Relaxed structures from a DFT study of S on Ru's site at the top of the slip by 1/3[-12-10] on (10-10) in Ru (P63/mmc)

They can include metastable forms and reference structures, such as a clean host or a free molecule. Learned potentials proposed many of the starting structures, and made any amorphous part.

A guest at one site (Ru143S), relaxed in r2SCAN with the slip held:
144
Lattice="5.4086 -8.5252 0 5.4086 8.5252 0 0.2704 0 21.2724" pbc="T T T"
S 2.703 3.197 0.299
Ru 5.385 -5.328 0.717
Ru 2.704 -1.05 0.712
Ru 5.409 -1.065 0.709
Ru 8.113 -1.081 0.712
Ru 5.434 3.197 0.717
Ru 8.113 3.197 0.712
Ru 5.409 7.459 0.709
Ru 4.049 -3.191 1.497
Ru 6.765 -3.186 1.507
Ru 1.356 1.055 1.507
Ru 4.051 1.057 1.506
Ru 6.769 1.06 1.497
Ru 9.458 1.06 1.497
Ru 4.051 5.337 1.506
Ru 6.769 5.333 1.497
Ru 1.351 -1.062 3.046
Ru 4.057 -1.061 3.045
Ru 6.76 -1.07 3.046
Ru 9.466 -1.07 3.045
Ru 4.056 -5.328 3.051
Ru 6.75 -5.328 3.087
Ru 4.068 3.197 3.086
Ru 6.762 3.197 3.051
Ru 5.402 -7.464 3.834
Ru 2.705 -3.184 3.831
Ru 5.402 -3.192 3.834
Ru 8.113 -3.204 3.83
Ru 2.704 1.073 3.83
Ru 5.415 1.062 3.834
Ru 8.113 1.053 3.831
Ru 5.415 5.332 3.834
Ru 5.418 -5.328 5.381
Ru 2.704 -1.061 5.403
Ru 5.408 -1.066 5.405
Ru 8.112 -1.07 5.403
Ru 2.704 3.197 5.416
Ru 5.4 3.197 5.382
Ru 8.113 3.197 5.4
Ru 5.408 7.46 5.405
Ru 4.057 -3.196 6.202
Ru 6.758 -3.194 6.202
Ru 1.35 1.063 6.202
Ru 4.059 1.063 6.202
Ru 6.76 1.065 6.201
Ru 9.466 1.065 6.202
Ru 4.059 5.331 6.202
Ru 6.76 5.329 6.201
Ru 4.058 -5.328 7.666
Ru 6.755 -5.328 7.673
Ru 1.352 -1.065 7.674
Ru 4.056 -1.065 7.674
Ru 6.761 -1.066 7.674
Ru 9.464 -1.066 7.674
Ru 4.062 3.197 7.672
Ru 6.76 3.197 7.667
Ru 5.407 -7.459 8.56
Ru 2.704 -3.2 8.559
Ru 5.407 -3.197 8.56
Ru 8.112 -3.202 8.56
Ru 2.704 1.071 8.56
Ru 5.41 1.067 8.561
Ru 8.113 1.069 8.559
Ru 5.41 5.327 8.561
Ru 4.328 -5.328 10.228
Ru 7.031 -5.328 10.227
Ru 1.623 -1.065 10.228
Ru 4.327 -1.065 10.229
Ru 7.031 -1.067 10.228
Ru 9.735 -1.067 10.229
Ru 4.327 3.197 10.226
Ru 7.03 3.197 10.227
Ru 5.678 -7.46 11.116
Ru 2.975 -3.196 11.114
Ru 5.678 -3.197 11.116
Ru 8.383 -3.198 11.116
Ru 2.975 1.067 11.116
Ru 5.679 1.066 11.116
Ru 8.383 1.065 11.114
Ru 5.679 5.328 11.116
Ru 5.679 -5.328 12.587
Ru 2.975 -1.065 12.588
Ru 5.679 -1.066 12.589
Ru 8.383 -1.066 12.588
Ru 2.974 3.197 12.591
Ru 5.68 3.197 12.587
Ru 8.383 3.197 12.585
Ru 5.679 7.46 12.589
Ru 4.326 -3.196 13.384
Ru 7.031 -3.196 13.384
Ru 1.623 1.065 13.384
Ru 4.327 1.065 13.385
Ru 7.032 1.065 13.384
Ru 9.734 1.065 13.384
Ru 4.327 5.329 13.385
Ru 7.032 5.329 13.384
Ru 4.327 -5.328 14.957
Ru 7.032 -5.328 14.956
Ru 1.623 -1.066 14.958
Ru 4.326 -1.066 14.958
Ru 7.032 -1.065 14.958
Ru 9.735 -1.065 14.958
Ru 4.326 3.197 14.956
Ru 7.031 3.197 14.956
Ru 5.679 -7.459 15.737
Ru 2.975 -3.197 15.74
Ru 5.679 -3.197 15.737
Ru 8.383 -3.197 15.742
Ru 2.975 1.065 15.742
Ru 5.68 1.066 15.737
Ru 8.383 1.066 15.74
Ru 5.68 5.328 15.737
Ru 5.676 -5.328 17.29
Ru 2.975 -1.069 17.292
Ru 5.678 -1.065 17.289
Ru 8.383 -1.062 17.292
Ru 2.974 3.197 17.292
Ru 5.683 3.197 17.29
Ru 8.383 3.197 17.289
Ru 5.678 7.459 17.289
Ru 4.328 -3.199 18.073
Ru 7.026 -3.192 18.071
Ru 1.618 1.061 18.071
Ru 4.332 1.062 18.071
Ru 7.03 1.067 18.074
Ru 9.737 1.067 18.073
Ru 4.332 5.332 18.071
Ru 7.03 5.327 18.074
Ru 4.329 -5.328 19.642
Ru 6.991 -5.328 19.613
Ru 1.618 -1.073 19.641
Ru 4.331 -1.072 19.64
Ru 7.027 -1.059 19.641
Ru 9.74 -1.059 19.64
Ru 4.367 3.197 19.612
Ru 7.029 3.197 19.641
Ru 5.675 -7.471 20.427
Ru 2.975 -3.193 20.416
Ru 5.675 -3.185 20.427
Ru 8.383 -3.175 20.406
Ru 2.974 1.044 20.406
Ru 5.683 1.055 20.427
Ru 8.383 1.062 20.416
Ru 5.683 5.339 20.427

A guest at one site (Ru143S), relaxed in r2SCAN with the slip held:
144
Lattice="5.4086 -8.5252 0 5.4086 8.5252 0 0.2704 0 21.2724" pbc="T T T"
Ru 2.706 -1.062 0.715
Ru 5.407 -1.069 0.715
Ru 8.115 -1.069 0.715
Ru 5.405 3.197 0.72
Ru 8.117 3.197 0.72
Ru 5.407 7.463 0.715
Ru 5.379 -5.328 0.769
Ru 2.733 3.197 0.767
Ru 4.05 -3.193 1.511
Ru 6.761 -3.185 1.502
Ru 1.352 1.054 1.502
Ru 4.062 1.062 1.511
Ru 6.761 1.055 1.497
Ru 9.459 1.062 1.511
Ru 4.062 5.332 1.511
Ru 6.761 5.339 1.497
Ru 4.052 -5.328 3.066
Ru 6.761 -5.328 3.064
Ru 1.352 -1.063 3.051
Ru 4.057 -1.066 3.06
Ru 6.761 -1.068 3.051
Ru 9.465 -1.065 3.06
Ru 4.06 3.197 3.065
Ru 6.76 3.197 3.055
Ru 5.407 -7.46 3.841
Ru 2.702 -3.195 3.839
Ru 5.407 -3.196 3.841
Ru 8.115 -3.197 3.841
Ru 2.706 1.065 3.841
Ru 5.411 1.064 3.838
Ru 8.111 1.064 3.839
Ru 5.411 5.33 3.838
Ru 5.407 -5.328 5.416
Ru 2.707 -1.065 5.41
Ru 5.406 -1.066 5.41
Ru 8.115 -1.066 5.41
Ru 2.705 3.197 5.415
Ru 5.409 3.197 5.411
Ru 8.112 3.197 5.412
Ru 5.406 7.46 5.41
Ru 4.057 -3.197 6.208
Ru 6.761 -3.196 6.204
Ru 1.352 1.065 6.204
Ru 4.056 1.066 6.208
Ru 6.761 1.065 6.208
Ru 9.465 1.066 6.208
Ru 4.056 5.328 6.208
Ru 6.761 5.329 6.208
Ru 4.056 -5.328 7.682
Ru 6.761 -5.328 7.679
Ru 1.353 -1.064 7.68
Ru 4.057 -1.065 7.679
Ru 6.761 -1.067 7.68
Ru 9.465 -1.066 7.679
Ru 4.056 3.197 7.682
Ru 6.76 3.197 7.681
Ru 5.41 -7.461 8.567
Ru 2.703 -3.196 8.566
Ru 5.41 -3.196 8.567
Ru 8.111 -3.197 8.567
Ru 2.703 1.066 8.567
Ru 5.409 1.065 8.567
Ru 8.111 1.065 8.566
Ru 5.409 5.329 8.567
Ru 4.326 -5.328 10.237
Ru 7.031 -5.328 10.235
Ru 1.622 -1.067 10.234
Ru 4.327 -1.067 10.234
Ru 7.031 -1.064 10.234
Ru 9.735 -1.064 10.234
Ru 4.328 3.197 10.235
Ru 7.032 3.197 10.235
Ru 5.677 -7.46 11.121
Ru 2.975 -3.198 11.121
Ru 5.677 -3.196 11.121
Ru 8.385 -3.196 11.12
Ru 2.976 1.065 11.12
Ru 5.678 1.066 11.122
Ru 8.384 1.067 11.121
Ru 5.678 5.328 11.122
Ru 5.681 -5.328 12.591
Ru 2.975 -1.067 12.593
Ru 5.679 -1.064 12.594
Ru 8.383 -1.064 12.593
Ru 2.973 3.197 12.59
Ru 5.682 3.197 12.596
Ru 8.38 3.197 12.598
Ru 5.679 7.458 12.594
Ru 4.325 -3.2 13.391
Ru 7.031 -3.195 13.385
Ru 1.623 1.064 13.385
Ru 4.329 1.069 13.391
Ru 7.031 1.067 13.389
Ru 9.734 1.069 13.391
Ru 4.329 5.325 13.391
Ru 7.031 5.327 13.389
Ru 7.031 3.197 14.95
Ru 4.34 -5.328 14.988
Ru 7.031 -5.328 14.958
Ru 1.623 -1.065 14.957
Ru 4.327 -1.065 14.96
Ru 7.031 -1.066 14.957
Ru 9.735 -1.066 14.96
Ru 4.314 3.197 14.988
Ru 5.68 -7.467 15.739
Ru 2.973 -3.196 15.743
Ru 5.68 -3.19 15.739
Ru 8.382 -3.19 15.739
Ru 2.974 1.058 15.739
Ru 5.681 1.064 15.743
Ru 8.382 1.064 15.743
Ru 5.681 5.33 15.743
Ru 5.668 -5.328 17.275
Ru 2.979 -1.071 17.297
Ru 5.675 -1.06 17.297
Ru 8.387 -1.061 17.297
Ru 2.986 3.197 17.274
Ru 5.681 3.197 17.293
Ru 8.381 3.197 17.293
Ru 5.675 7.454 17.297
Ru 4.331 -3.192 18.076
Ru 7.031 -3.17 18.065
Ru 1.623 1.039 18.065
Ru 4.322 1.061 18.076
Ru 7.031 1.058 18.084
Ru 9.74 1.061 18.076
Ru 4.322 5.333 18.076
Ru 7.031 5.336 18.084
Ru 4.262 -5.328 19.621
Ru 4.327 -1.065 19.644
Ru 7.032 -1.085 19.646
Ru 9.736 -1.066 19.644
Ru 1.623 -1.047 19.646
Ru 4.393 3.197 19.621
Ru 7.031 3.197 19.66
S 7.027 -5.328 20.129
Ru 5.68 -7.45 20.411
Ru 2.97 -3.187 20.423
Ru 5.68 -3.207 20.411
Ru 8.382 -3.206 20.41
Ru 2.974 1.075 20.41
Ru 5.684 1.056 20.423
Ru 8.379 1.056 20.423
Ru 5.684 5.338 20.423
